Relaxed structures from a DFT study of these cases:
- the reaction O-H* + Ru(EtCp)2 → O-Ru(EtCp)* + EtCpH (Ru(EtCp)2 = bis(ethylcyclopentadienyl)ruthenium) at a full inhibitor layer of butanethiol (bound by BuSH + OH* → C4H9S* + H2O; 3.3 per nm²), less one molecule per cell, on amorphous HfO2 with 6.7 OH per nm²
- bis(ethylcyclopentadienyl)ruthenium adsorbed on a full inhibitor layer of butanethiol (bound by BuSH + OH* → C4H9S* + H2O; 3.3 per nm²), less one molecule per cell, on amorphous HfO2 with 6.7 OH per nm²
- the reaction [C4H9S]* + Ru(EtCp)2 → EtCp* + [C4H9S]Ru(EtCp) (Ru(EtCp)2 = bis(ethylcyclopentadienyl)ruthenium) at a full inhibitor layer of butanethiol (bound by BuSH + OH* → C4H9S* + H2O; 3.3 per nm²), less one molecule per cell, on amorphous HfO2 with 6.7 OH per nm²
- the reaction O-H* + Ru(EtCp)2 → O-Ru(EtCp)* + EtCpH (Ru(EtCp)2 = bis(ethylcyclopentadienyl)ruthenium) at a full inhibitor layer of butanethiol (bound by BuSH + OH* → C4H9S* + H2O; 3.3 per nm²) on amorphous HfO2 with 6.7 OH per nm²
- bis(ethylcyclopentadienyl)ruthenium adsorbed on a full inhibitor layer of butanethiol (bound by BuSH + OH* → C4H9S* + H2O; 3.3 per nm²) on amorphous HfO2 with 6.7 OH per nm²

They can include metastable forms and reference structures, such as a clean host or a free molecule. Learned potentials proposed many of the starting structures, and made any amorphous part.

A slab (C19H46Hf28O59S3), relaxed in r2SCAN+rVV10 with the first 49 atoms held:
155
Lattice="11.0452 0 0 -0.3012 10.8186 0 0 0 35" pbc="T T F"
H 3.936 6.808 6
O 4.147 7.473 6.655
H 0.503 1.544 7.021
H 2.618 3.776 7.005
O 1.034 0.885 7.479
O 1.971 3.436 7.627
H 6.892 8.544 7.691
O 1.544 9.102 7.869
O 9.528 8.735 8.066
Hf 3.057 7.979 8.209
H 4.377 10.627 8.22
O 2.018 6.307 8.3
O 4.565 9.685 8.311
O 6.901 8.257 8.61
Hf -0.088 9.996 8.559
O 10.165 4.413 8.75
Hf 2.333 1.742 8.914
O 4.261 1.958 8.916
Hf 1.026 4.792 8.981
H 6.879 6.044 8.958
O 9.872 0.572 9.287
O 6.962 5.309 9.578
O 7.571 2.533 9.751
Hf 8.725 8.243 9.782
O 1.72 0.124 9.932
Hf 5.617 9.168 10.042
O 1.548 3.061 10.13
Hf 8.717 4.309 10.109
O 3.958 7.954 10.117
Hf 5.618 2.347 10.356
O 9.403 6.454 10.389
O 10.53 9.066 10.431
O 5.564 0.263 10.567
Hf 8.797 1.012 10.78
O 7.66 9.826 10.836
O 0.983 5.385 10.872
O 5.046 4.194 10.951
O 6.887 7.56 10.973
O 9.74 2.813 11.216
Hf 6.206 5.764 11.69
O 1.466 8.172 11.661
Hf 0.733 10.249 11.7
Hf -0.152 6.857 11.828
Hf 0.517 3.438 11.92
O 7.726 4.499 11.956
O 4.279 2.079 12.061
O 6.846 1.814 12.203
Hf 3.387 7.977 12.179
O 5.192 9.052 12.168
O 9.973 0.19 12.256
O 1.01 1.502 12.362
O 4.183 6.152 12.359
O 10.278 5.038 12.605
O 2.802 10.187 12.585
Hf 5.132 0.315 12.68
Hf 7.374 8.707 12.743
Hf 4.032 3.968 12.806
O 9.395 8.12 12.802
O 2.041 4.133 13.173
O 6.818 6.86 13.406
O 6.666 10.445 13.536
Hf 7.393 3.175 13.589
O 5.785 4.378 13.614
O 0.427 9.905 13.714
O 0.395 6.851 13.912
Hf 10.772 1.07 13.992
O -0.036 3.148 14.232
O 8.839 1.781 14.293
O 3.038 8.083 14.268
O 3.784 2.779 14.537
O 4.421 0.156 14.637
Hf 10.276 5.133 14.588
Hf 10.131 8.606 14.746
Hf 2.226 10.088 14.746
O 8.281 4.725 14.824
O 7.881 8.692 14.928
O 6.466 1.905 15.026
O 1.55 1.192 15.079
Hf 1.915 3.33 15.106
Hf 7.879 0.231 15.162
H 4.876 7.455 15.238
Hf 7.493 6.627 15.281
O 3.312 5.248 15.355
Hf 1.893 6.832 15.412
O 9.574 10.524 15.35
O 9.51 6.826 15.6
O 0.816 5.014 15.843
O 0.917 8.614 15.823
O 5.461 6.993 15.865
Hf 4.647 1.717 15.978
H 6.337 3.62 16.598
O 5.391 3.583 16.781
O 2.964 2.892 16.93
Hf 4.459 5.467 16.949
O 2.992 7.001 17.158
S 3.061 10.523 17.218
S 6.735 0.504 17.411
H 8.303 3.852 17.44
S 7.04 5.897 17.742
H 1.405 1.019 17.783
H 2.57 2.602 17.756
H 0.791 10.12 17.763
H 6.281 8.953 17.873
H 2.84 7.407 18.026
C 1.805 0.054 18.107
H 0.01 6.508 18.057
C 7.844 4.347 18.303
H 0.579 8.141 18.364
C 6.312 9.849 18.495
H 7.039 3.703 18.663
C 0.026 7.308 18.802
H 1.682 4.318 18.967
H 9.762 5.026 18.999
H 10.036 7.63 18.957
H 8.406 9.695 18.969
H 5.344 9.93 18.993
H 4.378 4.029 19.196
C 3.827 4.969 19.217
H 9.588 2.53 19.34
C 2.394 5.053 19.325
C 8.863 4.559 19.408
C 7.452 9.799 19.5
C 1.682 10.8 19.614
C 4.349 6.171 19.81
C 2.059 6.278 19.895
H 7.282 7.705 19.936
H 2.173 9.853 19.865
H 2.658 0.777 19.953
H 5.391 6.385 19.988
H 10.747 10.08 20.008
H 7.502 10.751 20.04
H 0.148 1.005 20.077
C 9.211 3.238 20.089
C 0.681 6.833 20.1
H 8.459 5.256 20.151
C 3.272 6.965 20.185
C 0.653 0.073 20.351
H 8.29 2.793 20.482
C 7.281 8.649 20.489
H 0.041 6.08 20.571
H 3.339 7.94 20.651
H 0.147 3.742 20.841
H 0.735 7.668 20.807
H 6.296 8.728 20.964
H 9.356 8.508 21.112
C 10.222 3.405 21.216
C 8.365 8.626 21.557
H 10.379 2.47 21.753
C 0.823 -0.001 21.861
H 9.874 4.147 21.939
H 8.37 9.554 22.133
H 1.438 0.825 22.227
H 1.011 9.886 22.154
H 8.217 7.801 22.257
H 10.907 0.043 22.377

A molecule (C11H18RuS), relaxed in r2SCAN+rVV10:
31
C11H18RuS
C 0.945 3.22 0.008
C 0.67 3.01 -1.476
C 0.237 1.586 -1.83
C 1.343 0.56 -1.635
S 0.805 -1.128 -2.082
H 0.06 2.984 0.604
H 1.762 2.59 0.365
H 1.217 4.256 0.217
H 1.56 3.271 -2.058
H -0.116 3.701 -1.795
H -0.626 1.295 -1.221
H -0.096 1.548 -2.87
H 1.679 0.521 -0.597
H 2.205 0.801 -2.261
Ru -0.658 -2.195 -0.857
C -0.841 -2.881 1.144
C -0.946 -1.44 1.054
C -0.094 -0.424 1.738
C 1.339 -0.882 1.982
C -2.102 -1.165 0.227
C -2.689 -2.419 -0.161
C -1.924 -3.465 0.421
H -0.073 -3.425 1.672
H -0.099 0.49 1.136
H -0.564 -0.16 2.694
H 1.937 -0.073 2.404
H 1.8 -1.209 1.048
H 1.375 -1.717 2.683
H -2.473 -0.184 -0.03
H -3.55 -2.543 -0.8
H -2.084 -4.522 0.274

A slab (C26H56Hf28O60RuS3), relaxed in r2SCAN+rVV10 with the first 49 atoms held:
174
Lattice="11.0452 0 0 -0.3012 10.8186 0 0 0 32.5" pbc="T T F"
H 3.936 6.808 6
O 4.147 7.473 6.655
H 0.503 1.544 7.021
H 2.618 3.776 7.005
O 1.034 0.885 7.479
O 1.971 3.436 7.627
H 6.892 8.544 7.691
O 1.544 9.102 7.869
O 9.528 8.735 8.066
Hf 3.057 7.979 8.209
H 4.377 10.627 8.22
O 2.018 6.307 8.3
O 4.565 9.685 8.312
O 6.901 8.257 8.61
Hf -0.088 9.996 8.559
O 10.165 4.413 8.75
Hf 2.333 1.742 8.914
O 4.261 1.958 8.916
Hf 1.026 4.792 8.981
H 6.879 6.044 8.958
O 9.872 0.572 9.287
O 6.962 5.309 9.578
O 7.571 2.533 9.751
Hf 8.725 8.243 9.782
O 1.72 0.124 9.932
Hf 5.617 9.168 10.042
O 1.548 3.061 10.13
Hf 8.717 4.309 10.109
O 3.958 7.954 10.117
Hf 5.618 2.347 10.356
O 9.403 6.454 10.389
O 10.53 9.066 10.431
O 5.564 0.263 10.567
Hf 8.797 1.012 10.78
O 7.66 9.826 10.836
O 0.983 5.385 10.872
O 5.046 4.194 10.951
O 6.887 7.56 10.973
O 9.74 2.813 11.216
Hf 6.206 5.764 11.69
O 1.466 8.172 11.661
Hf 0.733 10.249 11.7
Hf -0.152 6.857 11.828
Hf 0.517 3.438 11.92
O 7.726 4.499 11.956
O 4.279 2.079 12.061
O 6.846 1.814 12.203
Hf 3.387 7.977 12.179
O 5.192 9.052 12.168
O 9.97 0.189 12.26
O 1.006 1.502 12.359
O 4.181 6.153 12.36
O 10.28 5.032 12.616
O 2.801 10.186 12.588
Hf 5.13 0.316 12.68
Hf 7.379 8.712 12.735
Hf 4.024 3.963 12.802
O 9.399 8.118 12.797
O 2.037 4.133 13.182
O 6.828 6.867 13.399
O 6.661 10.447 13.532
Hf 7.387 3.183 13.591
O 5.778 4.387 13.611
O 0.428 9.899 13.712
O 0.395 6.848 13.912
Hf 10.781 1.075 13.994
O 8.844 1.795 14.276
O -0.025 3.145 14.27
O 3.035 8.073 14.266
O 3.789 2.767 14.522
O 4.418 0.155 14.641
Hf 10.275 5.126 14.601
Hf 10.133 8.609 14.743
Hf 2.226 10.087 14.741
O 8.271 4.739 14.835
O 7.898 8.708 14.913
O 6.468 1.922 15.038
Hf 7.884 0.248 15.144
O 1.579 1.168 15.061
Hf 1.937 3.326 15.142
H 4.882 7.505 15.15
Hf 7.495 6.66 15.278
O 3.288 5.22 15.398
Hf 1.887 6.829 15.416
O 9.581 10.536 15.354
O 9.514 6.834 15.611
O 5.463 7.075 15.803
O 0.911 8.602 15.829
O 0.816 5.032 15.866
Hf 4.628 1.71 15.989
H 6.321 3.606 16.509
O 5.389 3.607 16.758
O 2.895 2.709 16.937
Hf 4.507 5.515 16.917
O 3.023 7.12 17.167
S 3.069 10.453 17.25
H 1.203 0.632 17.35
S 6.729 0.452 17.38
H 3.13 8.051 17.434
H 7.956 3.82 17.479
H 3.076 3.343 17.668
S 7.009 6.037 17.771
H 5.622 9.044 17.813
C 1.853 0.198 18.11
H 0.644 9.073 18.228
H 7.335 9.221 18.214
C 7.984 4.57 18.275
C 6.352 9.691 18.304
H 9.018 4.906 18.358
O 3.633 4.776 18.529
H 10.249 0.012 18.559
H 0.456 5.466 18.56
H 2.162 1.008 18.772
C 0.826 9.932 18.881
H 8.149 1.968 19.245
H 3.002 5.147 19.162
C 10.541 10.47 19.408
H 6.44 3.722 19.503
H 9.495 8.58 19.533
H 1.642 3.267 19.557
C 7.5 3.985 19.59
C 0.311 5.066 19.554
H 1.448 9.581 19.712
C 5.999 9.918 19.762
H 4.984 10.33 19.824
H 3.167 7.546 19.891
H 11.025 0.528 20.042
C 8.313 2.755 19.987
H 9.379 2.999 19.958
C 0.94 3.896 20.084
H 5.441 7.874 20.147
C 9.744 9.428 20.178
H 6.668 10.676 20.182
H 7.577 4.752 20.37
H 9.86 6.461 20.469
H 7.11 8.231 20.501
C 10.488 5.587 20.562
C 6.096 8.636 20.58
H 8.809 9.842 20.559
C 2.992 7.143 20.878
H 2.165 1.436 21.035
H 4.393 5.398 20.984
H 10.309 9.037 21.029
Ru 1.485 5.633 21.307
H 6.877 2.002 21.431
C 7.941 2.246 21.373
C 0.476 3.69 21.423
C 3.634 6.004 21.456
H 8.503 1.345 21.632
C 10.59 4.741 21.709
H 1.435 8.521 21.698
C 2.072 7.662 21.837
C 2.151 1.888 22.029
C 5.737 8.862 22.042
H 2.956 2.625 22.069
H 8.151 3 22.136
H 4.715 9.237 22.139
H 0.01 1.787 22.225
C 0.805 2.54 22.321
H 6.408 9.596 22.497
H 10.05 4.859 22.637
H 5.802 7.938 22.619
H 2.367 1.098 22.751
C 3.096 5.819 22.766
C 2.125 6.843 23.01
H 0.771 2.884 23.359
H 10.457 7.295 23.374
H 3.381 5.047 23.466
H 0.222 8.819 23.736
C 0.051 7.804 24.099
C 1.364 7.053 24.281
H 1.178 6.079 24.743
H 2.001 7.605 24.984
H 10.555 7.879 25.043

A slab (C26H56Hf28O60RuS3), relaxed in r2SCAN+rVV10 with the first 49 atoms held:
174
Lattice="11.0452 0 0 -0.3012 10.8186 0 0 0 32.5" pbc="T T F"
H 3.936 6.808 6
O 4.147 7.473 6.655
H 0.503 1.544 7.021
H 2.618 3.776 7.005
O 1.034 0.885 7.479
O 1.971 3.436 7.627
H 6.892 8.544 7.691
O 1.544 9.102 7.869
O 9.528 8.735 8.066
Hf 3.057 7.979 8.209
H 4.377 10.627 8.22
O 2.018 6.307 8.3
O 4.565 9.685 8.312
O 6.901 8.257 8.61
Hf -0.088 9.996 8.559
O 10.165 4.413 8.75
Hf 2.333 1.742 8.914
O 4.261 1.958 8.916
Hf 1.026 4.792 8.981
H 6.879 6.044 8.958
O 9.872 0.572 9.287
O 6.962 5.309 9.578
O 7.571 2.533 9.751
Hf 8.725 8.243 9.782
O 1.72 0.124 9.932
Hf 5.617 9.168 10.042
O 1.548 3.061 10.13
Hf 8.717 4.309 10.109
O 3.958 7.954 10.117
Hf 5.618 2.347 10.356
O 9.403 6.454 10.389
O 10.53 9.066 10.431
O 5.564 0.263 10.567
Hf 8.797 1.012 10.78
O 7.66 9.826 10.836
O 0.983 5.385 10.872
O 5.046 4.194 10.951
O 6.887 7.56 10.973
O 9.74 2.813 11.216
Hf 6.206 5.764 11.69
O 1.466 8.172 11.661
Hf 0.733 10.249 11.7
Hf -0.152 6.857 11.828
Hf 0.517 3.438 11.92
O 7.726 4.499 11.956
O 4.279 2.079 12.061
O 6.846 1.814 12.203
Hf 3.387 7.977 12.179
O 5.192 9.052 12.168
O 9.967 0.189 12.262
O 1.005 1.501 12.361
O 4.18 6.152 12.36
O 10.281 5.031 12.614
O 2.801 10.187 12.589
Hf 5.13 0.316 12.681
Hf 7.379 8.716 12.733
Hf 4.025 3.962 12.805
O 9.4 8.119 12.796
O 2.038 4.125 13.182
O 6.83 6.868 13.395
O 6.661 10.447 13.533
Hf 7.383 3.183 13.595
O 5.777 4.391 13.616
O 0.427 9.898 13.711
O 0.398 6.845 13.909
Hf 10.78 1.074 13.995
O 8.844 1.8 14.281
O -0.024 3.143 14.271
O 3.038 8.07 14.265
O 3.792 2.761 14.53
O 4.422 0.145 14.644
Hf 10.28 5.125 14.597
Hf 10.133 8.611 14.74
Hf 2.224 10.085 14.744
O 8.277 4.743 14.828
O 7.898 8.707 14.911
O 6.462 1.922 15.031
Hf 7.885 0.252 15.146
O 1.576 1.164 15.065
Hf 1.936 3.318 15.143
H 4.883 7.517 15.148
Hf 7.499 6.664 15.27
O 3.295 5.215 15.38
Hf 1.888 6.827 15.412
O 9.581 10.535 15.35
O 9.518 6.834 15.605
O 5.466 7.081 15.796
O 0.913 8.599 15.823
O 0.822 5.028 15.863
Hf 4.634 1.699 15.992
H 6.325 3.564 16.68
O 5.37 3.581 16.808
O 2.883 2.699 16.943
Hf 4.52 5.508 16.887
H 8.039 3.883 17.228
O 3.028 7.104 17.164
S 3.096 10.429 17.238
S 6.772 0.46 17.396
H 3.155 8.029 17.445
H 1.236 0.598 17.496
H 10.308 3.076 17.714
H 3.03 3.311 17.693
H 5.623 9.043 17.661
S 7.021 6.006 17.759
H 9.86 5.479 18.009
C 7.956 4.479 18.144
C 1.91 0.099 18.194
H 0.766 8.946 18.156
H 7.31 9.171 18.188
C 6.328 9.65 18.232
O 3.635 4.837 18.542
H 10 10.589 18.635
C 10.178 3.474 18.73
C 9.355 4.757 18.662
H 1.032 4.48 18.818
H 2.245 0.842 18.922
H 7.364 3.923 18.873
C 0.917 9.75 18.88
H 2.992 5.374 19.01
H 9.626 2.705 19.283
H 1.101 2.808 19.377
C 0.488 3.711 19.372
H 9.678 8.213 19.386
C 10.608 10.173 19.448
H 5.043 2.397 19.517
H 9.295 5.219 19.654
H 1.554 9.353 19.68
C 5.87 9.839 19.662
H 4.945 10.423 19.663
H 4.879 7.946 19.88
C 9.862 9.018 20.105
H 0.004 0.167 20.172
H 7.63 2.225 20.241
H 5.314 5.661 20.212
H 6.606 10.443 20.199
H 0.375 4.05 20.405
H 6.554 7.928 20.385
C 5.643 8.536 20.404
C 5.411 2.104 20.49
H 8.894 9.337 20.501
H 2.851 6.995 20.737
C 6.783 2.036 20.883
H 10.439 8.596 20.932
H 2.79 4.482 21.018
C 5.445 5.49 21.268
H 1.274 6.432 21.307
H 7.66 5.679 21.54
H 3.538 1.694 21.649
C 4.617 1.735 21.619
H 9.59 1.899 21.567
C 2.331 6.516 21.571
C 5.213 8.795 21.841
C 2.933 5.142 21.877
H 4.29 9.381 21.867
C 6.689 5.484 21.971
Ru 5.752 3.523 22.072
C 4.394 5.203 22.199
C 6.85 1.633 22.257
H 2.417 7.187 22.428
H 5.05 7.869 22.391
H 5.975 9.375 22.367
C 9.302 2.161 22.588
H 9.078 3.23 22.608
C 5.503 1.45 22.706
H 2.401 4.68 22.714
H 8.324 0.284 22.97
C 8.091 1.355 23.044
H 10.163 1.972 23.231
C 6.42 5.182 23.342
C 5.007 5.016 23.482
H 5.21 1.136 23.697
H 7.888 1.549 24.101
H 7.151 5.106 24.133
H 4.482 4.784 24.397

A slab (C26H56Hf28O60RuS3), relaxed in r2SCAN+rVV10 with the first 49 atoms held:
174
Lattice="11.0452 0 0 -0.3012 10.8186 0 0 0 32.5" pbc="T T F"
H 3.936 6.808 6
O 4.147 7.473 6.655
H 0.503 1.544 7.021
H 2.618 3.776 7.005
O 1.034 0.885 7.479
O 1.971 3.436 7.627
H 6.892 8.544 7.691
O 1.544 9.102 7.869
O 9.528 8.735 8.066
Hf 3.057 7.979 8.209
H 4.377 10.627 8.22
O 2.018 6.307 8.3
O 4.565 9.685 8.312
O 6.901 8.257 8.61
Hf -0.088 9.996 8.559
O 10.165 4.413 8.75
Hf 2.333 1.742 8.914
O 4.261 1.958 8.916
Hf 1.026 4.792 8.981
H 6.879 6.044 8.958
O 9.872 0.572 9.287
O 6.962 5.309 9.578
O 7.571 2.533 9.751
Hf 8.725 8.243 9.782
O 1.72 0.124 9.932
Hf 5.617 9.168 10.042
O 1.548 3.061 10.13
Hf 8.717 4.309 10.109
O 3.958 7.954 10.117
Hf 5.618 2.347 10.356
O 9.403 6.454 10.389
O 10.53 9.066 10.431
O 5.564 0.263 10.567
Hf 8.797 1.012 10.78
O 7.66 9.826 10.836
O 0.983 5.385 10.872
O 5.046 4.194 10.951
O 6.887 7.56 10.973
O 9.74 2.813 11.216
Hf 6.206 5.764 11.69
O 1.466 8.172 11.661
Hf 0.733 10.249 11.7
Hf -0.152 6.857 11.828
Hf 0.517 3.438 11.92
O 7.726 4.499 11.956
O 4.279 2.079 12.061
O 6.846 1.814 12.203
Hf 3.387 7.977 12.179
O 5.192 9.052 12.168
O 9.971 0.188 12.26
O 1.007 1.5 12.36
O 4.182 6.154 12.359
O 10.279 5.033 12.618
O 2.803 10.187 12.593
Hf 5.131 0.317 12.683
Hf 7.379 8.714 12.736
Hf 4.026 3.964 12.801
O 9.4 8.122 12.797
O 2.04 4.128 13.173
O 6.838 6.865 13.394
O 6.661 10.446 13.538
Hf 7.385 3.183 13.593
O 5.779 4.389 13.611
O 0.43 9.895 13.714
O 0.392 6.85 13.912
Hf 10.779 1.07 13.992
O 8.842 1.792 14.277
O -0.028 3.14 14.26
O 3.034 8.072 14.261
O 3.794 2.765 14.522
O 4.421 0.154 14.649
Hf 10.27 5.124 14.602
Hf 10.132 8.607 14.743
Hf 2.228 10.088 14.748
O 8.267 4.734 14.849
O 7.896 8.704 14.916
O 6.462 1.917 15.028
O 1.579 1.163 15.062
Hf 1.934 3.319 15.128
H 4.864 7.465 15.096
Hf 7.884 0.252 15.152
Hf 7.489 6.66 15.277
O 3.288 5.217 15.369
Hf 1.888 6.827 15.402
O 9.579 10.533 15.351
O 9.512 6.831 15.608
O 0.821 5.021 15.85
O 5.445 7.048 15.758
O 0.914 8.601 15.839
Hf 4.634 1.718 15.99
H 6.356 3.603 16.602
O 5.409 3.605 16.784
O 2.888 2.717 16.924
Hf 4.495 5.5 16.897
O 3.02 7.087 17.153
S 3.102 10.45 17.253
S 6.792 0.535 17.417
H 1.28 0.706 17.449
H 3.1 7.989 17.507
H 3.041 3.336 17.674
H 8.03 3.997 17.755
S 6.932 6.157 17.785
H 0.241 7.714 18.025
H 5.671 9.18 18.043
C 1.873 0.105 18.141
H 7.431 9.277 18.157
H 1.008 5.152 18.337
H 1.038 9.991 18.335
C 6.501 9.801 18.391
O 3.598 4.758 18.523
C 7.882 4.775 18.511
H 8.865 5.178 18.763
C 0.043 7.091 18.885
H 2.948 5.26 19.036
C 0.474 5.741 19.066
H 2.868 1.662 19.238
H 10.403 0.057 19.346
H 0.492 2.258 19.262
C 2.133 0.876 19.427
H 6.187 3.856 19.465
H 8.094 2.277 19.654
C 7.184 4.217 19.74
H 3.222 9.073 19.821
C 6.399 10.067 19.882
C 0.853 1.509 19.978
H 4.192 6.564 20.016
C 10.342 7.464 20.042
H 5.418 10.505 20.104
H 2.568 0.212 20.18
H 9.883 8.426 20.212
H 7.146 10.814 20.173
C 10.787 0.504 20.267
C -0.005 5.29 20.334
H 5.934 8.014 20.322
C 7.985 3.09 20.381
H 7.034 5.029 20.462
H 7.617 8.42 20.529
H 8.997 3.447 20.601
C 3.021 8.375 20.622
Ru 1.333 6.978 20.66
C 3.524 7.045 20.715
C 6.602 8.794 20.697
H 9.946 0.979 20.774
H 0.158 4.308 20.751
H 1.103 2.053 20.896
C 10.301 6.354 20.946
H -0.194 10.509 20.901
H 6.322 2.2 21.449
H 3.541 4.414 21.588
C 7.33 2.571 21.653
C 2.226 8.618 21.784
C 3.042 6.449 21.922
H 8.482 6.104 21.999
H 1.712 9.536 22.023
H 7.9 1.752 22.097
C 9.537 6.303 22.232
C 6.358 9.005 22.184
H 7.248 3.364 22.4
C 3.424 5.098 22.434
H 5.324 9.308 22.367
H 5.548 5.507 22.612
C 2.244 7.435 22.585
H 7.012 9.784 22.585
H 9.557 7.295 22.694
H 9.939 4.246 22.8
H 6.539 8.09 22.753
H 2.618 4.701 23.057
C 4.727 5.149 23.238
C 10.038 5.252 23.213
H 0.047 5.415 23.446
H 1.746 7.306 23.535
H 4.995 4.16 23.614
H 9.469 5.283 24.142
H 4.635 5.828 24.088

A slab (C12H38Hf28O60S3), relaxed in r2SCAN+rVV10 with the first 49 atoms held:
141
Lattice="11.0452 0 0 -0.3012 10.8186 0 0 0 30" pbc="T T F"
H 3.936 6.808 6
O 4.147 7.473 6.655
H 0.503 1.544 7.021
H 2.618 3.776 7.005
O 1.034 0.885 7.479
O 1.971 3.436 7.627
H 6.892 8.544 7.691
O 1.544 9.102 7.87
O 9.528 8.735 8.066
Hf 3.057 7.979 8.209
H 4.377 10.627 8.22
O 2.018 6.307 8.3
O 4.565 9.685 8.312
O 6.901 8.257 8.61
Hf -0.088 9.996 8.559
O 10.165 4.413 8.75
Hf 2.333 1.742 8.914
O 4.261 1.958 8.916
Hf 1.026 4.792 8.981
H 6.879 6.044 8.958
O 9.872 0.572 9.287
O 6.962 5.309 9.578
O 7.571 2.533 9.751
Hf 8.725 8.243 9.782
O 1.72 0.124 9.932
Hf 5.617 9.168 10.042
O 1.548 3.061 10.13
Hf 8.717 4.309 10.109
O 3.958 7.954 10.117
Hf 5.618 2.347 10.356
O 9.403 6.454 10.389
O 10.53 9.066 10.431
O 5.564 0.263 10.567
Hf 8.797 1.012 10.78
O 7.66 9.826 10.836
O 0.983 5.385 10.872
O 5.046 4.194 10.951
O 6.887 7.56 10.973
O 9.74 2.813 11.216
Hf 6.206 5.764 11.69
O 1.466 8.172 11.661
Hf 0.733 10.249 11.7
Hf -0.152 6.857 11.828
Hf 0.517 3.438 11.92
O 7.726 4.499 11.956
O 4.279 2.079 12.061
O 6.846 1.814 12.203
Hf 3.387 7.977 12.179
O 5.192 9.052 12.168
O 9.969 0.189 12.26
O 1.005 1.5 12.358
O 4.18 6.152 12.359
O 10.28 5.032 12.615
O 2.803 10.185 12.588
Hf 5.134 0.317 12.68
Hf 7.38 8.714 12.736
Hf 4.025 3.963 12.802
O 9.399 8.119 12.797
O 2.04 4.128 13.181
O 6.83 6.867 13.394
O 6.663 10.449 13.537
Hf 7.385 3.184 13.594
O 5.778 4.39 13.611
O 0.426 9.897 13.711
O 0.395 6.847 13.911
Hf 10.779 1.072 13.993
O 8.841 1.794 14.28
O -0.026 3.142 14.265
O 3.032 8.067 14.265
O 3.794 2.772 14.529
O 4.424 0.16 14.64
Hf 10.275 5.125 14.599
Hf 10.132 8.609 14.744
Hf 2.229 10.087 14.736
O 8.271 4.735 14.839
O 7.894 8.704 14.915
O 6.465 1.927 15.038
O 1.581 1.168 15.053
Hf 1.935 3.324 15.139
H 4.869 7.475 15.119
Hf 7.879 0.254 15.152
Hf 7.493 6.659 15.272
O 3.287 5.217 15.397
Hf 1.881 6.829 15.419
O 9.575 10.535 15.35
O 9.512 6.831 15.605
O 5.451 7.058 15.78
O 0.908 8.599 15.832
O 0.816 5.026 15.859
Hf 4.631 1.712 15.993
H 6.337 3.602 16.605
O 5.392 3.602 16.799
O 2.885 2.697 16.94
Hf 4.503 5.51 16.913
O 3.021 7.108 17.176
S 3.074 10.421 17.22
S 6.745 0.486 17.413
H 3.154 8.039 17.433
H 1.326 0.793 17.451
H 8.081 3.945 17.63
H 3.032 3.306 17.695
H 5.571 9.086 17.691
S 6.982 6.101 17.771
C 1.798 0.012 18.048
H 0.888 9.929 17.973
H 7.232 9.209 18.28
C 6.256 9.699 18.278
C 7.957 4.694 18.419
O 3.604 4.798 18.549
H 8.95 5.089 18.646
H 2.94 5.303 19.022
H 9.946 10.594 18.983
H 6.299 3.744 19.391
C 1.966 0.466 19.487
H 2.726 1.253 19.533
H 0.366 1.9 19.506
H 8.233 2.166 19.461
C 7.304 4.092 19.651
C 5.737 9.89 19.691
H 4.843 10.521 19.662
H 4.631 8.051 19.753
C 10.246 10.811 20.01
C 0.65 0.997 20.06
H 2.032 10.452 20.098
C 8.111 2.936 20.23
H 6.274 7.905 20.335
H 6.486 10.426 20.285
H 7.176 4.875 20.407
C 5.397 8.56 20.353
H 9.668 0.377 20.53
H 9.118 3.281 20.494
H 10.53 9.867 20.483
H 0.817 1.31 21.095
H 6.43 1.979 21.201
C 7.43 2.338 21.455
C 4.902 8.737 21.781
H 4.021 9.384 21.812
H 7.995 1.497 21.862
H 7.323 3.082 22.248
H 4.633 7.781 22.234
H 5.669 9.199 22.406
